Relaxed point defects in La2ZnO4 (P42/ncm)

Each is one defect in a periodic cell, named by the atoms that it adds and removes. Nearby atoms may have rearranged, and its site needn't be the most stable one. Unless it was free, the lattice is the bulk crystal's, which may come from another functional.

O in place of one Zn atom (La32O65Zn15, charge -4), relaxed in r2SCAN:
112
Lattice="11.1907 0 0 0 11.1907 0 0 0 12.5755" pbc="T T T"
O 6.993 6.989 0.035
O 1.408 9.793 0.011
O 4.251 1.406 0.065
O 9.792 1.41 0.116
O 1.423 4.247 0.062
Zn 2.831 2.82 0.312
Zn 5.606 5.601 0.328
O 4.214 4.211 0.418
O 9.802 4.239 0.421
O 4.246 9.794 0.404
La 0.005 2.535 1.689
La 8.448 5.807 1.732
La 5.799 8.468 1.741
La 11.173 8.502 1.708
La 2.575 11.168 1.687
La 8.445 11.155 1.712
La 5.783 2.557 1.754
La 2.588 5.805 1.756
O 8.141 2.448 2.346
O 2.457 8.197 2.345
O 0.169 0.078 2.429
O 6.057 0.198 2.37
O 2.462 2.432 2.366
O 5.954 5.973 2.371
O 0.222 6.052 2.357
O 8.296 8.333 2.355
O 3.087 5.303 3.947
O 5.317 3.026 3.969
O 10.883 3.037 4
O 8.691 5.434 4.007
O 5.446 8.711 4.032
O 10.884 8.662 4.042
O 3.113 10.912 3.992
O 8.679 10.92 4.058
La 2.855 2.822 4.54
La 8.518 2.867 4.579
La 5.591 5.58 4.56
La 11.072 5.585 4.573
La 2.885 8.549 4.588
La 8.506 8.512 4.64
La 5.569 11.085 4.59
La 11.079 11.062 4.656
O 1.414 6.993 5.915
O 1.398 1.392 5.988
O 7.004 1.408 5.958
Zn 2.824 5.601 6.045
Zn 5.604 2.816 6.097
O 7.007 4.194 6.147
O 4.198 7.007 6.142
O 7.006 7.003 6.089
O 1.443 4.208 6.187
O 4.212 1.435 6.281
Zn 0.03 2.814 6.293
Zn 2.809 0.031 6.406
Zn 8.389 5.61 6.425
Zn 5.616 8.389 6.43
O 1.439 9.776 6.391
Zn 8.37 0.059 6.506
O 9.798 1.432 6.459
O 4.231 4.229 6.514
O 9.815 4.217 6.517
O 9.802 7.004 6.492
Zn 0.068 8.349 6.505
O 7.015 9.799 6.53
O 9.819 9.809 6.528
O 4.227 9.824 6.566
La 2.799 2.838 8.03
La 0.091 0.102 8.055
La 5.593 0.192 8.101
La 8.272 2.849 8.084
La 0.189 5.532 8.081
La 5.593 5.58 8.056
La 2.852 8.236 8.074
La 8.447 8.427 8.121
O 2.639 0.405 8.544
O 0.435 2.882 8.534
O 7.925 0.504 8.616
O 5.786 2.673 8.633
O 8.002 5.416 8.57
O 2.671 5.721 8.625
O 0.527 7.883 8.577
O 5.409 7.968 8.58
O 9.83 9.741 9.416
O 0.226 0.489 10.25
O 8.814 2.946 10.34
O 3.074 3.057 10.336
O 5.331 5.322 10.344
O 10.875 5.346 10.325
O 7.904 7.901 10.276
O 2.884 8.741 10.326
O 5.19 10.875 10.299
La 8.389 5.534 10.849
La 5.536 8.373 10.848
La 2.667 0.092 10.887
La 8.816 0.123 10.877
La 0.092 2.786 10.88
La 5.493 2.91 10.937
La 2.926 5.479 10.935
La 0.117 8.578 10.865
Zn 8.386 8.396 12.235
O 6.997 1.416 12.266
O 1.436 6.979 12.317
Zn 5.602 11.161 12.338
Zn 11.169 5.599 12.441
O 1.475 1.469 12.518
O 9.818 7.035 12.543
Zn 2.831 8.448 12.53
O 7.02 9.807 12.535
O 9.78 9.756 12.485
Zn 8.441 2.819 12.569
O 7.008 4.194 12.572
O 4.201 7.005 12.557

La in place of one O atom (La33O63Zn16, charge +2, atomic moments summing to 0.5 μB), relaxed in r2SCAN:
112
Lattice="11.1907 0 0 0 11.1907 0 0 0 12.5755" pbc="T T T"
O 4.236 4.208 0.106
O 6.807 9.739 0.072
O 9.576 9.869 0.134
Zn 8.451 2.732 0.196
O 9.83 6.956 0.166
O 9.822 4.133 0.259
Zn 8.331 8.359 0.299
O 1.156 9.837 0.285
O 4.043 9.851 0.301
O 9.937 1.242 0.737
La 2.895 0.221 1.737
La 7.77 0.169 1.715
La 0.239 2.97 1.733
La 8.224 5.583 1.692
La 5.422 8.246 1.744
La 5.512 2.869 1.754
La 2.993 5.435 1.804
La 0.464 7.694 1.803
O 2.729 2.746 2.237
La 10.601 10.413 2.173
O 5.531 0.429 2.307
O 7.865 2.651 2.302
O 5.684 5.679 2.262
O 7.851 8.036 2.287
O 0.563 5.448 2.361
O 2.841 7.799 2.369
O 8.882 10.93 3.824
O 8.721 5.3 3.917
O 10.733 8.081 3.891
O 11.014 2.924 4.041
O 5.247 8.823 3.983
O 3.022 0.123 4.062
O 5.272 3.042 4.078
O 3.167 5.221 4.121
La 8.495 2.92 4.545
La 8.41 8.328 4.491
La 5.389 0.062 4.626
La 2.937 2.875 4.59
La 5.545 5.446 4.606
La 11.103 5.465 4.643
La 2.898 8.537 4.591
La 0.273 0.382 4.694
O 7.072 1.398 5.914
O 6.996 6.988 5.942
Zn 11.163 8.451 5.932
Zn 8.474 11.166 5.941
O 1.406 7.072 6.029
O 1.488 1.52 6.227
O 7.034 4.19 6.247
Zn 2.822 5.642 6.245
Zn 5.607 8.431 6.177
O 7.026 9.811 6.187
O 1.392 9.859 6.162
O 9.858 1.389 6.338
O 4.202 7.047 6.257
Zn 5.658 2.803 6.433
O 1.396 4.286 6.386
O 9.8 7.008 6.389
Zn 2.823 0.032 6.528
O 4.255 1.419 6.456
Zn 8.389 5.612 6.473
O 9.816 9.789 6.464
Zn 0.015 2.871 6.558
O 9.801 4.226 6.574
O 4.201 9.821 6.552
O 4.235 4.232 6.692
La 8.386 2.638 8.008
La 2.755 2.797 8.009
La 5.664 5.776 7.989
La 0.101 5.863 8.016
La 2.674 8.403 8.045
La 8.351 8.416 7.953
La 11.162 11.131 8.024
La 5.805 11.185 7.984
O 5.889 8.218 8.531
O 2.434 0.114 8.585
O 8.176 0.128 8.555
O 6.04 2.445 8.566
O 0.237 2.534 8.602
O 8.08 5.894 8.55
O 2.52 6.02 8.616
O 0.263 8.314 8.697
O 3.195 3.066 10.213
O 5.451 5.394 10.25
O 8.58 8.629 10.249
O 8.704 2.972 10.298
O 10.807 5.391 10.263
O 3.106 8.764 10.324
O 5.423 10.92 10.285
O 10.764 11.019 10.316
La 5.652 2.879 10.807
La 11.068 2.927 10.767
La 8.383 5.518 10.787
La 2.934 5.591 10.835
La 5.614 8.409 10.806
La 8.323 11.012 10.819
La 2.922 11.153 10.778
La 10.942 8.485 10.948
Zn 11.186 0.141 12.176
O 1.426 1.439 12.186
O 1.397 7.04 12.191
O 7.074 1.359 12.294
Zn 2.832 2.833 12.267
Zn 11.175 5.557 12.287
O 7.045 6.964 12.272
O 4.246 1.455 12.45
O 1.444 4.246 12.373
Zn 5.626 5.6 12.433
Zn 2.762 8.458 12.374
Zn 5.5 11.173 12.36
O 7.024 4.167 12.509
O 4.214 7.02 12.452

Zn in place of one O atom (La32O63Zn17, charge -4), loosely relaxed in r2SCAN:
112
Lattice="11.1907 0 0 0 11.1907 0 0 0 12.5755" pbc="T T T"
O 6.997 4.202 0.047
Zn 5.573 5.574 0.028
O 4.203 7 0.046
Zn 5.599 0.015 0.06
Zn 8.385 2.764 0.129
O 4.18 4.182 0.107
Zn 0.014 5.599 0.06
O 9.759 6.947 0.098
Zn 2.764 8.387 0.128
O 6.946 9.76 0.098
Zn 8.366 8.368 0.218
O 9.745 9.746 0.25
O 9.792 4.18 0.316
O 4.179 9.794 0.319
La 8.403 0.097 1.74
La 8.271 5.591 1.724
La 5.593 8.274 1.724
La 0.096 8.408 1.739
La 5.504 2.818 1.761
La 2.816 5.503 1.76
La 3.041 0.191 1.907
La 0.185 3.04 1.904
Zn 0.285 0.289 2.335
O 5.729 0.409 2.254
O 8.073 2.652 2.27
O 2.854 2.854 2.295
O 0.407 5.73 2.253
O 5.704 5.707 2.301
O 7.983 7.982 2.303
O 2.654 8.071 2.27
O 8.637 5.406 4.018
O 10.711 8.293 3.968
O 5.405 8.638 4.016
O 8.292 10.714 3.969
O 5.335 3.044 4.059
O 10.958 3.411 4.142
O 3.042 5.333 4.058
O 3.408 10.957 4.142
La 8.544 2.901 4.52
La 11.119 5.745 4.544
La 8.377 8.38 4.515
La 2.903 8.544 4.52
La 5.742 11.119 4.543
La 2.767 2.767 4.558
La 5.487 5.488 4.585
La 10.957 10.959 4.855
O 7.012 1.412 6.01
O 1.413 7.013 6.01
O 6.976 6.977 5.985
O 1.377 1.378 6.103
O 9.73 1.439 6.201
Zn 5.583 2.792 6.179
O 6.99 4.194 6.241
Zn 2.791 5.583 6.179
O 4.193 6.99 6.239
O 1.438 9.731 6.201
Zn 11.174 2.836 6.266
Zn 8.391 5.601 6.291
Zn 5.6 8.392 6.29
Zn 2.836 11.174 6.267
O 4.179 1.434 6.409
O 1.434 4.178 6.41
O 9.782 7.022 6.44
O 7.02 9.783 6.441
Zn 8.379 0.022 6.582
O 4.203 4.203 6.579
O 9.778 4.237 6.618
Zn 0.021 8.38 6.582
O 4.236 9.778 6.621
O 9.828 9.829 6.803
La 5.615 0.117 8.027
La 2.776 2.774 8.024
La 8.256 2.825 8.01
La 0.116 5.617 8.024
La 5.631 5.629 8.017
La 2.825 8.256 8.011
La 8.264 8.263 8.012
La 0.178 0.182 8.173
O 2.617 0.12 8.542
O 0.115 2.619 8.541
O 8.021 5.834 8.519
O 5.833 8.019 8.517
O 8.03 0.422 8.598
O 5.84 2.592 8.575
O 2.593 5.842 8.574
O 0.421 8.032 8.597
O 10.526 10.528 10.021
O 3.32 3.324 10.153
O 8.417 3.298 10.232
O 3.297 8.42 10.23
O 5.509 5.51 10.326
O 10.781 5.474 10.266
O 8.387 8.392 10.299
O 5.473 10.781 10.268
La 5.65 2.952 10.849
La 10.9 2.99 10.823
La 8.353 5.639 10.821
La 2.952 5.654 10.849
La 5.64 8.351 10.819
La 2.991 10.899 10.823
La 10.997 8.387 10.87
La 8.384 10.997 10.868
O 1.365 1.364 11.045
Zn 2.671 2.671 12.029
O 9.702 1.367 12.134
O 1.367 9.702 12.134
O 6.942 1.418 12.3
O 1.417 6.942 12.302
O 4.094 1.386 12.425
O 1.385 4.094 12.426
O 6.97 6.97 12.457
Zn 0.35 0.349 12.573
